Relaxed structures from a DFT study of atomic Al adsorbed on Al/Sc-terminated Al3Sc(111) precovered with 13.8 Al per nm²

They can include metastable forms and reference structures, such as a clean host or a free molecule. Learned potentials proposed many of the starting structures, and made any amorphous part.

A slab (Al65Sc16), relaxed in rev-vdW-DF2 with the first 32 atoms held:
81
Lattice="11.5808 0 0 -5.7904 10.0292 0 0 0 25" pbc="T T F"
Sc 0 0 6
Al 2.895 0 6
Sc 5.79 0 6
Al 8.686 0 6
Al -1.448 2.507 6
Al 1.448 2.507 6
Al 4.343 2.507 6
Al 7.238 2.507 6
Sc -2.895 5.015 6
Al 0 5.015 6
Sc 2.895 5.015 6
Al 5.79 5.015 6
Al -4.343 7.522 6
Al -1.448 7.522 6
Al 1.448 7.522 6
Al 4.343 7.522 6
Al 1.448 0.836 8.364
Al 4.343 0.836 8.364
Al 7.238 0.836 8.364
Al 10.133 0.836 8.364
Sc 0 3.343 8.364
Al 2.895 3.343 8.364
Sc 5.79 3.343 8.364
Al 8.686 3.343 8.364
Al -1.448 5.85 8.364
Al 1.448 5.85 8.364
Al 4.343 5.85 8.364
Al 7.238 5.85 8.364
Sc -2.895 8.358 8.364
Al 0 8.358 8.364
Sc 2.895 8.358 8.364
Al 5.79 8.358 8.364
Al 5.785 1.688 10.729
Sc 8.683 1.673 10.747
Al -1.44 4.168 10.725
Al 1.425 4.164 10.736
Al 4.34 4.18 10.727
Al 7.221 4.175 10.729
Al -2.902 6.71 10.729
Sc -0.004 6.689 10.736
Al 2.897 6.713 10.736
Al -1.472 9.188 10.729
Al 1.461 9.192 10.725
Al -0.003 1.671 10.789
Sc 2.888 1.67 10.75
Sc 5.788 6.693 10.75
Al -4.361 9.204 10.78
Al 4.342 9.196 10.79
Sc 5.78 0.001 13.004
Sc 2.879 5.024 13.018
Sc 8.678 5.023 13.004
Al 2.9 0.003 13.209
Al 8.666 0.011 13.201
Al 1.45 2.517 13.222
Al 4.343 2.517 13.163
Al 7.214 2.521 13.164
Al 10.113 2.518 13.202
Al -0.006 5.003 13.153
Al 5.782 5.01 13.164
Al -1.461 7.529 13.164
Al 1.454 7.531 13.153
Al 4.336 7.516 13.221
Al 7.237 7.516 13.209
Sc 11.567 0.009 13.268
Al 4.396 0.867 15.511
Al 7.176 0.9 15.49
Al 2.942 3.368 15.506
Al 8.599 3.363 15.491
Al 4.343 5.799 15.507
Al 7.236 5.792 15.512
Al -1.406 5.875 15.467
Al 1.408 5.866 15.488
Al -0.005 8.305 15.468
Al 1.663 0.951 15.645
Al 0.039 3.322 15.633
Al 5.791 8.12 15.647
Al 2.92 8.324 15.63
Al 9.904 0.961 15.656
Al 5.804 3.337 15.696
Al -2.838 8.322 15.659
Al -0.006 0.009 17.413

A slab (Al65Sc16), relaxed in rev-vdW-DF2 with the first 32 atoms held:
81
Lattice="11.5808 0 0 -5.7904 10.0292 0 0 0 25" pbc="T T F"
Sc 0 0 6
Al 2.895 0 6
Sc 5.79 0 6
Al 8.686 0 6
Al -1.448 2.507 6
Al 1.448 2.507 6
Al 4.343 2.507 6
Al 7.238 2.507 6
Sc -2.895 5.015 6
Al 0 5.015 6
Sc 2.895 5.015 6
Al 5.79 5.015 6
Al -4.343 7.522 6
Al -1.448 7.522 6
Al 1.448 7.522 6
Al 4.343 7.522 6
Al 1.448 0.836 8.364
Al 4.343 0.836 8.364
Al 7.238 0.836 8.364
Al 10.133 0.836 8.364
Sc 0 3.343 8.364
Al 2.895 3.343 8.364
Sc 5.79 3.343 8.364
Al 8.686 3.343 8.364
Al -1.448 5.85 8.364
Al 1.448 5.85 8.364
Al 4.343 5.85 8.364
Al 7.238 5.85 8.364
Sc -2.895 8.358 8.364
Al 0 8.358 8.364
Sc 2.895 8.358 8.364
Al 5.79 8.358 8.364
Al -0.006 1.687 10.729
Sc 2.893 1.673 10.747
Al -1.451 4.181 10.727
Al 1.431 4.176 10.729
Al 4.351 4.168 10.725
Al 7.216 4.164 10.737
Al -2.893 6.713 10.737
Al 2.888 6.71 10.729
Sc 5.786 6.689 10.735
Al -4.329 9.192 10.725
Al 4.318 9.188 10.729
Al 5.787 1.671 10.789
Sc 8.678 1.67 10.751
Sc -0.002 6.693 10.751
Al -1.449 9.196 10.79
Al 1.429 9.204 10.78
Sc 11.569 0 13.005
Sc 2.888 5.025 13.005
Sc 8.669 5.024 13.019
Al 5.786 5 13.149
Al 2.873 0.011 13.2
Al 8.691 -0.001 13.207
Al -1.448 2.516 13.164
Al 1.42 2.523 13.162
Al 4.32 2.52 13.203
Al 7.242 2.514 13.225
Al -0.008 5.01 13.164
Al -4.335 7.53 13.152
Al -1.452 7.517 13.224
Al 1.447 7.519 13.21
Al 4.335 7.526 13.162
Sc 5.774 0.012 13.268
Al 1.379 0.902 15.488
Al 10.186 0.859 15.513
Al 2.802 3.365 15.489
Al 8.729 3.36 15.512
Al -1.444 5.802 15.512
Al 1.448 5.795 15.514
Al 4.397 5.858 15.466
Al 7.206 5.857 15.484
Al 5.802 8.299 15.471
Al 7.46 0.92 15.646
Al 5.838 3.299 15.633
Al -2.854 8.322 15.631
Al 4.097 0.962 15.653
Al 0.007 3.339 15.702
Al 0.022 8.131 15.65
Al 2.982 8.3 15.654
Al 5.763 0.024 17.417

A slab (Al65Sc16), relaxed in rev-vdW-DF2 with the first 32 atoms held:
81
Lattice="11.5808 0 0 -5.7904 10.0292 0 0 0 25" pbc="T T F"
Sc 0 0 6
Al 2.895 0 6
Sc 5.79 0 6
Al 8.686 0 6
Al -1.448 2.507 6
Al 1.448 2.507 6
Al 4.343 2.507 6
Al 7.238 2.507 6
Sc -2.895 5.015 6
Al 0 5.015 6
Sc 2.895 5.015 6
Al 5.79 5.015 6
Al -4.343 7.522 6
Al -1.448 7.522 6
Al 1.448 7.522 6
Al 4.343 7.522 6
Al 1.448 0.836 8.364
Al 4.343 0.836 8.364
Al 7.238 0.836 8.364
Al 10.133 0.836 8.364
Sc 0 3.343 8.364
Al 2.895 3.343 8.364
Sc 5.79 3.343 8.364
Al 8.686 3.343 8.364
Al -1.448 5.85 8.364
Al 1.448 5.85 8.364
Al 4.343 5.85 8.364
Al 7.238 5.85 8.364
Sc -2.895 8.358 8.364
Al 0 8.358 8.364
Sc 2.895 8.358 8.364
Al 5.79 8.358 8.364
Al -0.005 1.692 10.745
Sc 2.89 1.667 10.736
Al 5.791 1.696 10.735
Al -1.452 4.186 10.737
Al 4.335 4.18 10.739
Al 7.219 4.177 10.742
Sc 5.783 6.682 10.741
Al -4.348 9.187 10.743
Al -1.456 9.19 10.722
Al 1.461 9.188 10.73
Al 4.328 9.187 10.75
Sc 8.684 1.681 10.753
Al 1.424 4.177 10.754
Al -2.898 6.702 10.75
Sc -0.003 6.692 10.753
Al 2.89 6.697 10.756
Sc 5.799 0.005 13.02
Sc -0.012 0.023 13.072
Al 1.488 2.494 13.126
Sc 2.864 5.008 13.093
Sc 8.652 5.02 13.08
Al 4.369 2.501 13.153
Al 7.237 2.513 13.21
Al 10.105 2.523 13.185
Al -0.032 5.005 13.216
Al 5.768 5.013 13.184
Al -1.472 7.542 13.187
Al 1.432 7.523 13.2
Al 4.318 7.525 13.192
Al 7.204 7.523 13.173
Al -2.882 10.01 13.18
Al 2.889 10.007 13.166
Al 1.609 0.743 15.546
Al 10.056 0.692 15.538
Al 4.421 0.858 15.502
Al 7.306 0.878 15.53
Al 0.219 2.998 15.452
Al 3.051 3.245 15.506
Al 4.349 5.838 15.539
Al 7.182 5.909 15.543
Al -1.584 6.062 15.514
Al 5.737 8.303 15.533
Al -0.007 8.377 15.523
Al 5.977 3.342 15.705
Al 8.866 3.356 15.67
Al 1.317 5.76 15.679
Al 2.857 8.221 15.704
Al -2.896 8.4 15.74
Al -0.588 4.535 17.442

A slab (Al65Sc16), relaxed in rev-vdW-DF2 with the first 32 atoms held:
81
Lattice="11.5808 0 0 -5.7904 10.0292 0 0 0 25" pbc="T T F"
Sc 0 0 6
Al 2.895 0 6
Sc 5.79 0 6
Al 8.686 0 6
Al -1.448 2.507 6
Al 1.448 2.507 6
Al 4.343 2.507 6
Al 7.238 2.507 6
Sc -2.895 5.015 6
Al 0 5.015 6
Sc 2.895 5.015 6
Al 5.79 5.015 6
Al -4.343 7.522 6
Al -1.448 7.522 6
Al 1.448 7.522 6
Al 4.343 7.522 6
Al 1.448 0.836 8.364
Al 4.343 0.836 8.364
Al 7.238 0.836 8.364
Al 10.133 0.836 8.364
Sc 0 3.343 8.364
Al 2.895 3.343 8.364
Sc 5.79 3.343 8.364
Al 8.686 3.343 8.364
Al -1.448 5.85 8.364
Al 1.448 5.85 8.364
Al 4.343 5.85 8.364
Al 7.238 5.85 8.364
Sc -2.895 8.358 8.364
Al 0 8.358 8.364
Sc 2.895 8.358 8.364
Al 5.79 8.358 8.364
Al -0.007 1.696 10.729
Sc 2.89 1.674 10.736
Al 5.792 1.699 10.736
Al 1.423 4.173 10.729
Al 4.356 4.178 10.725
Al 2.89 6.702 10.729
Sc 5.788 6.688 10.746
Al -4.335 9.183 10.725
Al -1.47 9.178 10.736
Al 1.445 9.195 10.727
Al 4.326 9.19 10.729
Sc 8.683 1.678 10.75
Al -1.467 4.19 10.781
Al 7.237 4.182 10.79
Al -2.898 6.685 10.79
Sc -0.007 6.685 10.75
Sc -0.006 0.011 13.004
Sc 5.775 0.009 13.018
Sc 2.882 5.015 13.004
Al -1.446 2.503 13.207
Al 1.439 2.513 13.162
Al 4.353 2.517 13.153
Al 7.232 2.501 13.222
Al 0.004 5.016 13.208
Al 5.768 5.027 13.2
Al -1.445 7.529 13.222
Al 1.447 7.53 13.165
Al 4.317 7.537 13.162
Al 7.216 7.535 13.2
Al -2.898 10.016 13.153
Al 2.888 10.025 13.164
Sc 8.666 5.025 13.269
Al 1.511 0.842 15.468
Al 4.324 0.849 15.484
Al 7.248 0.788 15.511
Al 10.141 0.78 15.514
Al 2.923 3.286 15.468
Al 1.499 5.872 15.514
Al 4.276 5.918 15.486
Al 0.047 8.373 15.512
Al 5.699 8.383 15.486
Al 8.724 3.112 15.649
Al 5.859 3.321 15.636
Al -1.231 5.934 15.649
Al -2.841 8.316 15.635
Al 0.103 3.285 15.653
Al 6.999 5.992 15.653
Al 2.903 8.354 15.699
Al 8.651 5.032 17.415

A slab (Al65Sc16), relaxed in rev-vdW-DF2 with the first 32 atoms held:
81
Lattice="11.5808 0 0 -5.7904 10.0292 0 0 0 25" pbc="T T F"
Sc 0 0 6
Al 2.895 0 6
Sc 5.79 0 6
Al 8.686 0 6
Al -1.448 2.507 6
Al 1.448 2.507 6
Al 4.343 2.507 6
Al 7.238 2.507 6
Sc -2.895 5.015 6
Al 0 5.015 6
Sc 2.895 5.015 6
Al 5.79 5.015 6
Al -4.343 7.522 6
Al -1.448 7.522 6
Al 1.448 7.522 6
Al 4.343 7.522 6
Al 1.448 0.836 8.364
Al 4.343 0.836 8.364
Al 7.238 0.836 8.364
Al 10.133 0.836 8.364
Sc 0 3.343 8.364
Al 2.895 3.343 8.364
Sc 5.79 3.343 8.364
Al 8.686 3.343 8.364
Al -1.448 5.85 8.364
Al 1.448 5.85 8.364
Al 4.343 5.85 8.364
Al 7.238 5.85 8.364
Sc -2.895 8.358 8.364
Al 0 8.358 8.364
Sc 2.895 8.358 8.364
Al 5.79 8.358 8.364
Al -0.006 1.692 10.748
Sc 2.89 1.671 10.73
Al 5.79 1.689 10.75
Al -1.446 4.178 10.741
Al 1.429 4.17 10.742
Al 4.347 4.176 10.737
Al 7.222 4.17 10.749
Al -2.899 6.702 10.74
Sc -0.006 6.689 10.738
Al 2.893 6.706 10.742
Sc 5.788 6.691 10.73
Al -4.346 9.195 10.73
Al -1.463 9.189 10.741
Al 1.449 9.193 10.742
Al 4.322 9.189 10.747
Sc 8.681 1.674 10.776
Sc 5.773 0.002 13.062
Sc 11.571 0.005 13.052
Sc 2.888 5.018 13.055
Sc 8.675 5.029 13.062
Al 2.885 0 13.166
Al -1.437 2.524 13.23
Al 1.439 2.51 13.174
Al 4.333 2.506 13.158
Al 7.209 2.524 13.237
Al -0.007 5.02 13.162
Al 5.786 5.023 13.158
Al -4.348 7.53 13.167
Al -1.458 7.528 13.189
Al 1.439 7.525 13.162
Al 4.335 7.527 13.174
Al 2.886 10.01 13.23
Al 1.485 0.867 15.508
Al 4.282 0.85 15.523
Al 2.88 3.3 15.507
Al -1.413 5.89 15.526
Al 1.43 5.861 15.544
Al 4.37 5.885 15.507
Al 7.194 5.895 15.523
Al -0.016 8.308 15.527
Al 5.781 8.309 15.508
Al 7.17 0.809 15.569
Al 10.194 0.8 15.593
Al 8.674 3.417 15.569
Al 0.053 3.33 15.694
Al 5.792 3.342 15.675
Al -2.869 8.342 15.696
Al 2.932 8.317 15.696
Al 8.659 1.689 17.646
